Relaxed structures from a DFT study of gaseous Ta(NtBu)H; name: (tert-butylimido)hydridotantalum

They can include metastable forms and fragments. An ion may have rearranged or come apart. Learned potentials proposed many of the starting structures.

The neutral form of Ta(NtBu)H (4 C, 10 H, 1 N and 1 Ta atoms, singlet), relaxed in ωB97X-D3(BJ):
16
pbc="F F F"
Ta 1.825 -2.467 -0.449
C 0.738 1.102 0.704
C -0.119 -0.014 0.092
C -0.675 0.423 -1.27
C -1.264 -0.392 1.042
N 0.717 -1.177 -0.107
H 1.571 1.356 0.03
H 1.16 0.777 1.667
H 0.133 2.007 0.873
H -1.267 -0.389 -1.72
H -1.321 1.309 -1.159
H 0.148 0.672 -1.956
H -0.863 -0.727 2.011
H -1.865 -1.208 0.613
H -1.923 0.474 1.216
H 3.005 -1.747 -1.586

The cation of Ta(NtBu)H (4 C, 10 H, 1 N and 1 Ta atoms, charge +1, doublet), relaxed in ωB97X-D3(BJ):
16
pbc="F F F"
Ta -1.523 -2.68 0.157
C 1.008 0.097 1.104
C 0.084 0.032 -0.117
C 0.88 0.039 -1.427
C -0.963 1.15 -0.089
N -0.636 -1.241 -0.05
H 1.734 -0.729 1.094
H 1.566 1.045 1.089
H 0.427 0.053 2.038
H 0.212 -0.042 -2.297
H 1.436 0.985 -1.51
H 1.607 -0.787 -1.452
H -0.457 2.126 -0.136
H -1.554 1.113 0.838
H -1.644 1.076 -0.951
H -2.177 -2.236 1.71

The anion of Ta(NtBu)H (4 C, 10 H, 1 N and 1 Ta atoms, charge -1, doublet), relaxed in ωB97X-D3(BJ):
16
pbc="F F F"
Ta 1.889 -2.397 -0.558
C 0.71 1.09 0.732
C -0.146 -0.021 0.096
C -0.694 0.466 -1.258
C -1.323 -0.353 1.032
N 0.653 -1.191 -0.101
H 1.554 1.338 0.068
H 1.128 0.734 1.687
H 0.12 2.007 0.919
H -1.283 -0.337 -1.728
H -1.333 1.361 -1.144
H 0.143 0.709 -1.933
H -0.938 -0.716 1.998
H -1.932 -1.158 0.59
H -1.967 0.529 1.209
H 3.42 -2.061 -1.609
